Relaxed point defects in BiBa3I3 (I4132)

Each is one defect in a periodic cell, named by the atoms that it adds and removes. Nearby atoms may have rearranged, and its site needn't be the most stable one. Unless it was free, the lattice is the bulk crystal's, which may come from another functional.

One I vacancy (Ba36Bi12I35, net moment 1 μB), relaxed in r2SCAN+rVV10:
83
Lattice="0 14.0605 0 0 14.0605 14.0605 21.0908 -7.0303 -7.0303" pbc="T T T"
Ba 19.393 -5.226 -5.278
Bi 19.343 -1.761 -5.288
I 19.315 5.264 -5.298
I 15.82 8.762 -5.254
Ba 19.34 1.697 -5.229
Ba 19.342 -1.707 -1.829
I 12.292 1.74 -1.776
Bi 5.262 1.773 -1.754
Bi 19.332 1.754 -1.77
Ba 19.384 5.215 -1.765
I 15.801 5.286 -1.782
Ba 8.773 8.744 -1.802
I 15.807 12.277 -1.768
Ba 8.719 1.823 -1.75
Ba 15.868 1.753 -1.716
Ba 5.27 5.232 -1.73
Bi 8.741 5.284 -1.743
Ba 12.22 5.272 -1.695
I 5.234 8.8 -1.737
I 12.308 8.804 -1.75
I 19.308 8.785 -1.742
I 8.799 12.313 -1.732
Bi 15.819 1.748 1.746
Ba 5.213 1.763 1.711
Ba 19.277 1.758 1.686
Ba 1.713 5.199 1.707
Ba 8.835 5.274 1.717
I 1.785 8.774 1.726
I 15.837 8.778 1.735
I 12.298 12.295 1.741
I 19.372 12.283 1.745
Ba 12.356 1.805 1.758
Ba 15.758 5.21 1.751
I 5.28 5.299 1.808
Bi 12.297 5.266 1.764
I 19.328 5.29 1.77
Ba 12.303 8.727 1.819
I 8.769 8.811 1.767
Ba 1.761 12.349 1.816
I 5.298 12.287 1.76
Ba 15.833 12.347 1.801
Bi 1.758 15.796 1.779
I 8.786 15.799 1.783
Ba 12.303 5.319 5.227
I 19.326 8.738 5.247
Ba 1.754 15.76 5.227
Ba 15.84 15.75 5.206
I 1.783 5.265 5.254
Ba 1.706 8.834 5.265
I 5.278 8.775 5.256
Ba 8.847 8.794 5.336
Bi 12.309 8.781 5.279
Ba 15.771 8.828 5.271
Ba 12.386 12.24 5.274
Bi 1.758 12.293 5.282
Ba 5.222 12.31 5.33
I 8.805 12.327 5.26
Bi 15.865 12.288 5.262
Ba 19.336 12.276 5.314
I 5.291 15.843 5.282
I 12.305 15.808 5.293
I 19.381 15.812 5.256
I 8.768 19.318 5.287
I 15.838 19.319 5.288
Ba 12.25 8.788 8.741
Ba 1.809 12.311 8.741
Ba 15.887 12.295 8.722
Bi 8.787 8.799 8.797
Ba 5.328 8.86 8.787
Bi 5.274 12.316 8.792
Ba 8.738 12.261 8.793
I 12.314 12.322 8.805
I 1.73 15.849 8.801
Ba 5.266 15.775 8.848
I 8.801 15.832 8.776
I 15.805 15.83 8.774
I 5.225 19.35 8.794
I 12.301 19.313 8.798
I 1.758 22.833 8.803
Ba 8.765 19.4 8.855
I 1.732 12.322 12.311
Ba 5.264 12.375 12.252
Ba 1.802 15.869 12.377
